Relaxed structures: P42/mnm RuO2(100) on Fm-3m ZrN(100)

3 cells of RuO2(100) on 4 of ZrN(100), with [010] along [001]; the film is strained by +2.5% and −1.8% in the plane and −0.8% along its normal. The learned potential PET-MAD placed the film on the substrate, for up to three pairs of terminations. DFT then relaxed up to 6 Å on each side of the interface, with the rest of the substrate held and the rest of the film rigid, and the same atoms of each slab alone.

The interface (24 N, 36 O, 18 Ru and 24 Zr atoms), relaxed in r2SCAN+rVV10:
102
Lattice="3.2387 3.2387 0 -6.4773 6.4773 0 0 0 40.32" pbc="T T F"
N -3.234 3.24 6.941
N 0.004 3.24 6.941
N -6.473 6.478 6.941
N -3.234 6.478 6.941
Zr -1.618 1.62 7.145
Zr 1.621 1.62 7.145
Zr -4.856 4.858 7.145
Zr -1.618 4.858 7.145
N -1.617 1.619 9.296
Zr -0.001 3.237 9.329
Zr 3.238 3.237 9.329
N -4.856 4.857 9.296
N -1.617 4.857 9.296
Zr -3.239 6.476 9.329
Zr 0 6.476 9.329
N -4.856 8.096 9.296
N 0 0 11.606
Zr -1.619 1.619 11.606
Zr 1.619 1.619 11.606
N -3.239 3.239 11.606
N 0 3.239 11.606
Zr -4.858 4.858 11.606
Zr -1.619 4.858 11.606
N -3.239 6.477 11.606
Zr 0 0 13.896
N -1.619 1.619 13.896
N 1.619 1.619 13.896
Zr -3.239 3.239 13.896
Zr 0 3.239 13.896
N -4.858 4.858 13.896
N -1.619 4.858 13.896
Zr -3.239 6.477 13.896
Zr -1.597 1.642 16.238
Zr 1.597 1.615 16.233
Zr -1.624 4.837 16.233
N -3.247 6.469 16.223
Zr -1.63 8.087 16.227
N 0.026 3.265 16.321
N -0.015 6.466 16.262
N -3.251 9.702 16.262
N -1.758 4.828 18.349
N -4.845 4.872 18.34
N -4.889 7.96 18.35
N -1.481 1.758 18.429
Zr 3.172 3.201 18.729
Zr -0.039 6.413 18.729
Zr -3.264 6.453 18.755
Zr 0.085 3.325 18.865
O 1.709 3.029 20.294
O -0.212 4.951 20.293
O -2.688 7.032 20.512
Ru 1.452 4.694 21.414
Ru -0.749 6.833 21.358
Ru -2.887 8.97 21.359
O -4.413 5.307 22.115
O -0.055 0.99 22.175
O -2.252 3.188 22.174
O -1.745 5.756 22.603
O -3.964 7.976 22.604
O 0.442 3.686 22.656
Ru 0.894 1.981 23.528
Ru -1.263 4.138 23.528
Ru -3.42 6.301 23.519
O -0.812 2.432 24.425
O -2.977 4.595 24.408
O -5.126 6.743 24.408
O 1.895 2.974 24.848
O -0.27 5.138 24.848
O -2.429 7.292 24.828
Ru 1.43 4.673 25.747
Ru -0.735 6.832 25.739
Ru -2.889 8.987 25.74
O -0.11 0.974 26.628
O -2.269 3.133 26.628
O -4.428 5.292 26.628
O 0.426 3.674 27.059
O -1.733 5.833 27.059
O -3.892 7.992 27.059
Ru 0.894 1.971 27.953
Ru -1.265 4.13 27.953
Ru -3.425 6.289 27.953
O -0.803 2.434 28.841
O -2.962 4.593 28.841
O -5.121 6.753 28.841
O 1.895 2.976 29.285
O -0.264 5.135 29.285
O -2.423 7.294 29.285
Ru 1.436 4.676 30.174
Ru -0.723 6.836 30.174
Ru -2.882 8.995 30.174
O -0.108 0.972 31.078
O -2.268 3.131 31.078
O -4.427 5.29 31.078
O 0.46 3.697 31.541
O -1.699 5.856 31.541
O -3.858 8.015 31.541
Ru 0.84 1.919 32.394
Ru -1.319 4.078 32.394
Ru -3.478 6.237 32.394
O -0.627 2.612 33.365
O -2.786 4.771 33.365
O -4.945 6.931 33.365

The strained slab of P42/mnm RuO2(100) alone (36 O and 18 Ru atoms), relaxed in r2SCAN+rVV10:
54
Lattice="3.2387 3.2387 0 -6.4773 6.4773 0 0 0 26.88" pbc="T T F"
O 2.076 3.161 6.918
O -0.083 5.321 6.918
O -2.242 7.48 6.918
Ru 1.36 4.604 7.9
Ru -0.799 6.763 7.9
Ru -2.959 8.922 7.9
O -0.093 0.992 8.75
O -2.252 3.151 8.75
O -4.412 5.31 8.75
O 0.412 3.656 9.22
O -1.748 5.815 9.22
O -3.907 7.974 9.22
Ru 0.871 1.956 10.118
Ru -1.288 4.115 10.118
Ru -3.447 6.274 10.118
O -0.839 2.405 11.001
O -2.998 4.564 11.001
O -5.158 6.723 11.001
O 1.857 2.942 11.45
O -0.302 5.101 11.45
O -2.461 7.261 11.45
Ru 1.399 4.644 12.34
Ru -0.76 6.803 12.34
Ru -2.919 8.962 12.34
O -0.136 0.949 13.222
O -2.295 3.108 13.222
O -4.454 5.268 13.222
O 0.401 3.649 13.653
O -1.758 5.809 13.653
O -3.917 7.968 13.653
Ru 0.868 1.947 14.547
Ru -1.291 4.106 14.547
Ru -3.45 6.265 14.547
O -0.828 2.41 15.436
O -2.987 4.569 15.436
O -5.146 6.728 15.436
O 1.87 2.952 15.879
O -0.289 5.111 15.879
O -2.448 7.27 15.879
Ru 1.41 4.652 16.768
Ru -0.749 6.811 16.768
Ru -2.908 8.97 16.768
O -0.134 0.948 17.672
O -2.293 3.107 17.672
O -4.452 5.266 17.672
O 0.434 3.672 18.135
O -1.725 5.831 18.135
O -3.884 7.99 18.135
Ru 0.815 1.895 18.988
Ru -1.344 4.054 18.988
Ru -3.503 6.213 18.988
O -0.652 2.588 19.959
O -2.812 4.747 19.959
O -4.971 6.906 19.959
